Relaxed structures: I4/mmm Ba2ZrO4(001) on Fd-3m Si(110)

6 cells of Ba2ZrO4(001) on 5 of Si(110), with [2-10] along [1-11]; the film is strained by +2.7% and −3.2% in the plane and +0.5% along its normal. The learned potential PET-MAD placed the film on the substrate, for up to three pairs of terminations. DFT then relaxed up to 6 Å on each side of the interface, with the rest of the substrate held and the rest of the film rigid, and the same atoms of each slab alone.

The interface (36 Ba, 10 H, 72 O, 120 Si and 18 Zr atoms), relaxed in r2SCAN+rVV10:
256
Lattice="-7.6806 5.431 0 -3.8403 -10.862 0 0 0 56" pbc="T T F"
H -3.832 -8.639 6.541
H -9.589 -6.282 6.541
H -5.749 -6.282 6.541
H -7.672 -3.208 6.541
H -3.832 -3.208 6.541
H -9.589 -0.851 6.541
H -5.749 -0.851 6.541
H -1.909 -0.851 6.541
H -7.672 2.223 6.541
H -3.832 2.223 6.541
Si -3.832 -9.507 7.758
Si -9.593 -5.411 7.757
Si -5.753 -5.411 7.757
Si -1.913 -5.411 7.757
Si -7.672 -4.076 7.758
Si -3.832 -4.076 7.758
Si -5.753 0.02 7.757
Si -1.913 0.02 7.757
Si -7.672 1.355 7.758
Si -3.832 1.355 7.758
Si -7.675 -8.139 9.657
Si -3.834 -8.139 9.657
Si -9.594 -6.785 9.656
Si -5.754 -6.785 9.656
Si -7.675 -2.708 9.657
Si -3.834 -2.708 9.657
Si -9.594 -1.354 9.656
Si -5.754 -1.354 9.656
Si -1.913 -1.354 9.656
Si -7.675 2.723 9.657
Si -3.836 -9.503 11.57
Si -9.598 -5.427 11.571
Si -5.758 -5.427 11.571
Si -1.918 -5.427 11.571
Si -7.677 -4.072 11.57
Si -3.836 -4.072 11.57
Si -5.758 0.004 11.571
Si -1.918 0.004 11.571
Si -7.677 1.359 11.57
Si -3.836 1.359 11.57
Si -3.84 -8.147 13.484
Si -5.76 -6.789 13.484
Si -7.681 -2.716 13.484
Si -3.84 -2.716 13.484
Si -9.601 -1.358 13.484
Si -5.76 -1.358 13.484
Si -1.92 -1.358 13.484
Si -7.681 2.716 13.484
Si -3.84 2.716 13.484
Si -5.76 4.073 13.484
Si -3.84 -9.504 15.404
Si -9.601 -5.431 15.404
Si -5.76 -5.431 15.404
Si -1.92 -5.431 15.404
Si -7.681 -4.073 15.404
Si -3.84 -4.073 15.404
Si -5.76 0 15.404
Si -1.92 0 15.404
Si -7.681 1.358 15.404
Si -3.84 1.358 15.404
Si -3.84 -8.147 17.325
Si -5.76 -6.789 17.325
Si -7.681 -2.716 17.325
Si -3.84 -2.716 17.325
Si -9.601 -1.358 17.325
Si -5.76 -1.358 17.325
Si -1.92 -1.358 17.325
Si -7.681 2.716 17.325
Si -3.84 2.715 17.325
Si -5.76 4.073 17.325
Si -3.84 -9.504 19.245
Si -9.601 -5.431 19.245
Si -5.76 -5.431 19.245
Si -1.92 -5.431 19.245
Si -7.681 -4.073 19.245
Si -3.84 -4.073 19.245
Si -5.76 0 19.245
Si -1.92 0 19.245
Si -7.681 1.358 19.245
Si -3.84 1.358 19.245
Si -3.84 -8.147 21.165
Si -5.76 -6.789 21.165
Si -7.681 -2.716 21.165
Si -3.84 -2.716 21.165
Si -9.601 -1.358 21.165
Si -5.76 -1.358 21.165
Si -1.92 -1.358 21.165
Si -7.681 2.716 21.165
Si -3.84 2.715 21.165
Si -5.76 4.073 21.165
Si -3.84 -9.504 23.085
Si -9.601 -5.431 23.085
Si -5.76 -5.431 23.085
Si -1.92 -5.431 23.085
Si -7.681 -4.073 23.085
Si -3.84 -4.073 23.085
Si -5.76 0 23.085
Si -1.92 0 23.085
Si -7.681 1.358 23.085
Si -3.84 1.358 23.085
Si -5.763 -1.422 24.925
Si -3.848 -8.129 25.003
Si -5.762 -6.771 25.029
Si -7.715 -2.708 24.999
Si -3.81 -2.719 25.047
Si -1.898 -1.351 25.007
Si -7.668 2.706 25.023
Si -3.834 2.702 25.017
Si -5.747 4.061 24.993
Si -9.626 -1.315 25.065
Si -5.758 -0.106 26.842
Si -3.818 -9.44 26.943
Si -9.606 -5.402 26.867
Si -5.741 -5.335 26.933
Si -7.68 -4.036 26.927
Si -1.867 0.008 26.912
Si -7.678 1.239 26.928
Si -3.849 1.228 26.878
Si -1.962 -5.449 27.089
Si -3.844 -3.981 27.067
Si -7.557 3.079 28.295
Si -7.745 -7.96 28.433
Si -5.687 -7.086 28.446
Si -5.835 -1.79 28.424
Si -1.84 -1.321 28.841
Si -9.55 -6.571 28.899
Si -3.783 -8.29 28.983
Si -7.774 -2.938 29.002
Si -9.563 -1.381 29.041
Si -3.79 -2.631 29.158
O -9.485 -0.627 30.512
O -3.87 -3.26 30.674
Ba -4.449 -5.847 31.522
Ba -9.887 -4.302 31.557
Ba -8.067 1.486 31.608
Ba -8.164 -7.639 31.818
Ba -6.186 -2.194 31.806
Ba -2.348 -0.145 31.82
O -7.205 -5.124 31.913
O -5.403 0.596 31.854
O -7.26 4.172 31.895
O -5.667 -8.438 31.958
O -2.444 -4.872 33.386
O -8.284 -2.988 33.594
O -4.311 -1.346 33.735
O -3.436 -7.51 33.781
O -5.293 -3.966 33.82
O -1.53 -2.218 33.805
O -7.332 -0.364 33.771
Zr -5.319 0.532 33.849
O -4.439 -10.312 33.938
Zr -5.326 -8.45 33.9
Zr -7.266 -4.87 33.867
Zr -7.262 4.17 33.864
O -9.205 -5.749 33.992
Zr -3.369 -3.135 34.024
Zr -9.228 -1.219 33.975
O -6.284 2.349 34.02
O -3.45 1.433 34.065
O -6.37 -6.682 34.207
Ba -8.264 -7.6 35.87
Ba -4.515 -5.832 35.926
Ba -10.2 -4.021 35.872
Ba -6.321 -2.155 35.869
O -9.24 -1.18 35.945
Ba -2.392 -0.303 35.877
Ba -8.077 1.499 35.895
O -3.341 -3.216 35.986
O -5.466 0.396 36.036
O -5.205 -8.516 36.101
O -7.285 -4.652 36.054
O -7.376 4.162 36.074
O -8.232 -7.594 38.524
O -4.392 -5.784 38.524
O -10.152 -3.974 38.524
O -6.312 -2.163 38.524
O -2.472 -0.353 38.524
O -8.232 1.457 38.524
Ba -5.351 -8.499 38.653
Ba -7.271 -4.878 38.653
Ba -3.431 -3.068 38.653
Ba -9.191 -1.257 38.653
Ba -5.351 0.553 38.653
Ba -7.271 4.174 38.653
O -4.392 -10.309 40.648
Zr -8.232 -7.593 40.648
O -3.434 -7.595 40.647
O -6.312 -6.688 40.648
O -9.195 -5.784 40.647
Zr -4.392 -5.783 40.648
O -2.472 -4.878 40.648
Zr -10.152 -3.973 40.648
O -5.354 -3.974 40.647
O -8.232 -3.068 40.648
Zr -6.312 -2.162 40.648
O -1.514 -2.164 40.647
O -4.392 -1.257 40.648
O -7.275 -0.353 40.647
Zr -2.472 -0.352 40.648
Zr -8.232 1.458 40.648
O -3.434 1.457 40.647
O -6.312 2.363 40.648
Ba -5.351 -8.498 42.642
Ba -7.271 -4.877 42.642
Ba -3.431 -3.067 42.642
Ba -9.192 -1.257 42.642
Ba -5.351 0.554 42.642
Ba -7.271 4.174 42.642
O -8.232 -7.593 42.772
O -4.392 -5.783 42.772
O -10.152 -3.973 42.772
O -6.312 -2.162 42.772
O -2.471 -0.352 42.772
O -8.232 1.458 42.772
O -5.359 -8.495 45.246
O -7.279 -4.875 45.246
O -3.439 -3.064 45.246
O -9.199 -1.254 45.246
O -5.359 0.557 45.246
O -7.279 4.177 45.246
Ba -8.233 -7.593 45.382
Ba -4.393 -5.783 45.382
Ba -10.154 -3.973 45.382
Ba -6.313 -2.162 45.382
Ba -2.473 -0.352 45.382
Ba -8.233 1.458 45.382
O -4.415 -10.318 47.38
Zr -5.354 -8.497 47.399
O -3.438 -7.6 47.405
O -6.336 -6.698 47.38
O -9.199 -5.79 47.405
Zr -7.274 -4.877 47.399
O -2.495 -4.887 47.38
O -5.358 -3.98 47.405
O -8.256 -3.077 47.38
Zr -3.433 -3.066 47.399
O -1.518 -2.169 47.405
Zr -9.194 -1.256 47.399
O -4.415 -1.267 47.38
O -7.279 -0.359 47.405
Zr -5.354 0.554 47.399
O -3.438 1.451 47.405
O -6.336 2.354 47.38
Zr -7.274 4.175 47.399
Ba -8.226 -7.591 49.354
Ba -4.386 -5.781 49.354
Ba -10.146 -3.971 49.354
Ba -6.306 -2.16 49.354
Ba -2.466 -0.35 49.354
Ba -8.226 1.46 49.354
O -5.363 -8.499 49.467
O -7.283 -4.879 49.467
O -3.443 -3.068 49.467
O -9.203 -1.258 49.467
O -5.363 0.552 49.467
O -7.283 4.173 49.467

The strained slab of I4/mmm Ba2ZrO4(001) alone (36 Ba, 72 O and 18 Zr atoms), relaxed in r2SCAN+rVV10:
126
Lattice="-7.6806 5.431 0 -3.8403 -10.862 0 0 0 30.72" pbc="T T F"
O -5.447 -8.468 6.537
O -7.36 -4.844 6.542
O -3.535 -3.034 6.536
O -9.277 -1.242 6.538
O -5.438 0.587 6.542
O -7.345 4.185 6.538
Ba -8.152 -7.578 6.646
Ba -4.304 -5.771 6.644
Ba -10.058 -3.956 6.646
Ba -6.223 -2.152 6.643
Ba -2.392 -0.334 6.645
Ba -8.134 1.476 6.644
O -4.425 -10.298 8.608
Zr -5.344 -8.473 8.606
O -3.45 -7.577 8.602
O -6.346 -6.677 8.623
O -9.208 -5.77 8.607
Zr -7.263 -4.852 8.612
O -2.506 -4.867 8.607
O -5.369 -3.956 8.609
O -8.272 -3.059 8.629
Zr -3.424 -3.042 8.606
O -1.529 -2.147 8.598
Zr -9.183 -1.231 8.607
O -4.423 -1.244 8.623
O -7.287 -0.339 8.605
Zr -5.344 0.578 8.614
O -3.449 1.474 8.607
O -6.349 2.372 8.631
Zr -7.264 4.199 8.609
Ba -8.22 -7.57 10.626
Ba -4.383 -5.76 10.625
Ba -10.148 -3.949 10.625
Ba -6.303 -2.14 10.627
Ba -2.463 -0.33 10.626
Ba -8.229 1.482 10.626
O -5.384 -8.477 10.749
O -3.46 -3.046 10.748
O -9.233 -1.225 10.75
O -7.305 -4.855 10.754
O -5.386 0.574 10.753
O -7.317 4.205 10.75
O -8.233 -7.569 13.239
O -4.393 -5.758 13.239
O -10.153 -3.948 13.239
O -6.313 -2.138 13.239
O -2.473 -0.327 13.239
O -8.233 1.483 13.239
Ba -5.353 -8.473 13.368
Ba -7.273 -4.852 13.368
Ba -3.432 -3.042 13.368
Ba -9.193 -1.232 13.368
Ba -5.353 0.579 13.368
Ba -7.273 4.199 13.368
O -4.393 -10.283 15.363
Zr -8.233 -7.567 15.363
O -3.436 -7.569 15.362
O -6.313 -6.663 15.363
O -9.196 -5.759 15.362
Zr -4.393 -5.757 15.363
O -2.473 -4.852 15.363
Zr -10.153 -3.947 15.363
O -5.356 -3.948 15.362
O -8.233 -3.042 15.363
Zr -6.313 -2.136 15.363
O -1.516 -2.138 15.362
O -4.393 -1.232 15.363
O -7.276 -0.328 15.362
Zr -2.473 -0.326 15.363
Zr -8.233 1.484 15.363
O -3.436 1.483 15.362
O -6.313 2.389 15.363
Ba -5.353 -8.472 17.357
Ba -7.273 -4.852 17.357
Ba -3.433 -3.041 17.357
Ba -9.193 -1.231 17.357
Ba -5.353 0.579 17.357
Ba -7.273 4.2 17.357
O -8.233 -7.568 17.487
O -4.393 -5.757 17.487
O -10.153 -3.947 17.487
O -6.313 -2.137 17.487
O -2.473 -0.326 17.487
O -8.233 1.484 17.487
O -5.36 -8.47 19.961
O -7.28 -4.849 19.961
O -3.44 -3.039 19.961
O -9.201 -1.228 19.961
O -5.36 0.582 19.961
O -7.28 4.203 19.961
Ba -8.235 -7.568 20.097
Ba -4.394 -5.757 20.097
Ba -10.155 -3.947 20.097
Ba -6.315 -2.137 20.097
Ba -2.474 -0.326 20.097
Ba -8.235 1.484 20.097
O -4.417 -10.293 22.095
Zr -5.355 -8.472 22.114
O -3.439 -7.575 22.12
O -6.337 -6.672 22.095
O -9.2 -5.764 22.12
Zr -7.275 -4.851 22.114
O -2.497 -4.862 22.095
O -5.36 -3.954 22.12
O -8.257 -3.051 22.095
Zr -3.435 -3.041 22.114
O -1.519 -2.144 22.12
Zr -9.195 -1.23 22.114
O -4.417 -1.241 22.095
O -7.28 -0.333 22.12
Zr -5.355 0.58 22.114
O -3.439 1.477 22.12
O -6.337 2.38 22.095
Zr -7.275 4.201 22.114
Ba -8.227 -7.566 24.069
Ba -4.387 -5.755 24.069
Ba -10.148 -3.945 24.069
Ba -6.307 -2.135 24.069
Ba -2.467 -0.324 24.069
Ba -8.227 1.486 24.069
O -5.364 -8.474 24.182
O -7.284 -4.853 24.182
O -3.444 -3.043 24.182
O -9.205 -1.232 24.182
O -5.364 0.578 24.182
O -7.284 4.199 24.182
